Relaxed structures: Fm-3m Ir(111) on P63mc InN(0001)A

7 cells of Ir(111) on 4 of InN(0001)A, with [12-3] along [11-20]; the film is strained by −1.2% and −1.2% in the plane and +0.8% along its normal. The learned potential PET-MAD placed the film on the substrate, for up to three pairs of terminations. DFT then relaxed up to 6 Å on each side of the interface, with the rest of the substrate held and the rest of the film rigid, and the same atoms of each slab alone.

The interface (In32Ir42N32), relaxed in r2SCAN+rVV10:
106
Lattice="7.0808 0 0 -3.5404 6.1322 0 0 0 48" pbc="T T F"
N 3.545 2.076 6.738
N -1.799 5.09 6.742
N 1.802 5.083 6.745
In 3.544 4.084 7.321
In 1.969 0.907 7.358
In 5.117 0.903 7.356
In -0.001 4.304 7.357
N 1.759 1.03 9.514
N 5.324 1.029 9.512
N 0 4.071 9.514
N 3.54 4.085 9.542
In 0 2.042 10.211
In 3.541 2.064 10.195
In -1.789 5.098 10.193
In 1.789 5.098 10.193
N 0 2.044 12.361
N 3.54 2.044 12.361
N -1.77 5.11 12.361
N 1.77 5.11 12.361
In 1.77 1.022 13.055
In 5.311 1.022 13.055
In 0 4.088 13.055
In 3.54 4.088 13.055
N 1.77 1.022 15.222
N 5.311 1.022 15.222
N 0 4.088 15.222
N 3.54 4.088 15.222
In 0 2.044 15.917
In 3.54 2.044 15.917
In -1.77 5.11 15.917
In 1.77 5.11 15.917
N 0 2.044 18.084
N 3.54 2.044 18.084
N -1.77 5.11 18.084
N 1.77 5.11 18.084
In 1.77 1.022 18.778
In 5.311 1.022 18.778
In 0 4.088 18.778
In 3.54 4.088 18.778
N 1.77 1.022 20.945
N 5.311 1.022 20.945
N 0 4.088 20.945
N 3.54 4.088 20.945
In 0 2.044 21.64
In 3.54 2.044 21.64
In -1.77 5.11 21.64
In 1.77 5.11 21.64
N 0 2.045 23.843
N 3.539 2.071 23.795
N -1.792 5.097 23.795
N 1.793 5.099 23.795
In 1.807 1.001 24.461
In 5.273 1.002 24.462
In 0.001 4.132 24.461
In 3.54 4.089 24.571
N 1.822 0.986 26.623
N 5.252 0.998 26.624
N 0.007 4.153 26.623
N 3.541 4.09 26.76
In 0 2.046 26.928
In 3.536 2.028 27.498
In -1.752 5.119 27.497
In 1.756 5.124 27.497
N 0.009 2.044 29.068
Ir 0.529 0.541 30.194
Ir 3.087 1.457 30.18
Ir 5.529 2.342 30.197
Ir 1.05 3.244 30.193
Ir 3.55 4.086 30.226
Ir -1.026 5.003 30.179
Ir 1.502 5.801 30.183
Ir 2.034 0.3 32.427
Ir 4.569 1.159 32.423
Ir 2.543 2.908 32.41
Ir -2.011 3.803 32.415
Ir 0.504 4.664 32.425
Ir 3.033 5.541 32.411
Ir 0.009 2.039 32.472
Ir 6.077 0.861 34.636
Ir 1.53 1.748 34.638
Ir 4.054 2.624 34.648
Ir -0.505 3.501 34.637
Ir 2.033 4.371 34.648
Ir -2.523 5.247 34.645
Ir 0.007 6.126 34.642
Ir 0.516 0.579 36.879
Ir 3.045 1.455 36.879
Ir 5.574 2.331 36.879
Ir 1.022 3.207 36.879
Ir 3.551 4.083 36.879
Ir -1.001 4.959 36.879
Ir 1.527 5.835 36.879
Ir 2.035 0.286 39.092
Ir 4.564 1.162 39.092
Ir 0.012 2.038 39.092
Ir 2.541 2.914 39.092
Ir -2.011 3.79 39.092
Ir 0.518 4.666 39.092
Ir 3.047 5.542 39.092
Ir 6.08 0.869 41.276
Ir 1.528 1.745 41.276
Ir 4.057 2.621 41.276
Ir -0.495 3.497 41.276
Ir 2.034 4.373 41.276
Ir -2.518 5.249 41.276
Ir 0.011 6.125 41.276

The strained slab of Fm-3m Ir(111) alone (Ir42), relaxed in r2SCAN+rVV10:
42
Lattice="7.0808 0 0 -3.5404 6.1322 0 0 0 25.6" pbc="T T F"
Ir 0.513 0.581 7.281
Ir 3.042 1.457 7.281
Ir 5.571 2.333 7.281
Ir 1.019 3.209 7.281
Ir 3.548 4.085 7.281
Ir -1.004 4.961 7.281
Ir 1.525 5.837 7.281
Ir 2.032 0.288 9.464
Ir 4.561 1.165 9.464
Ir 0.009 2.041 9.464
Ir 2.538 2.917 9.464
Ir -2.014 3.793 9.464
Ir 0.515 4.669 9.464
Ir 3.044 5.545 9.464
Ir 6.072 0.872 11.684
Ir 1.52 1.748 11.684
Ir 4.049 2.624 11.684
Ir -0.503 3.5 11.684
Ir 2.026 4.376 11.684
Ir -2.526 5.252 11.684
Ir 0.003 6.128 11.684
Ir 0.513 0.583 13.922
Ir 3.042 1.458 13.922
Ir 5.571 2.335 13.922
Ir 1.019 3.211 13.922
Ir 3.548 4.087 13.922
Ir -1.004 4.963 13.922
Ir 1.524 5.839 13.922
Ir 2.033 0.289 16.135
Ir 4.561 1.165 16.135
Ir 0.009 2.041 16.135
Ir 2.538 2.917 16.135
Ir -2.014 3.793 16.135
Ir 0.515 4.669 16.135
Ir 3.044 5.545 16.135
Ir 6.077 0.872 18.319
Ir 1.525 1.748 18.319
Ir 4.054 2.624 18.319
Ir -0.498 3.5 18.319
Ir 2.031 4.376 18.319
Ir -2.521 5.252 18.319
Ir 0.008 6.128 18.319
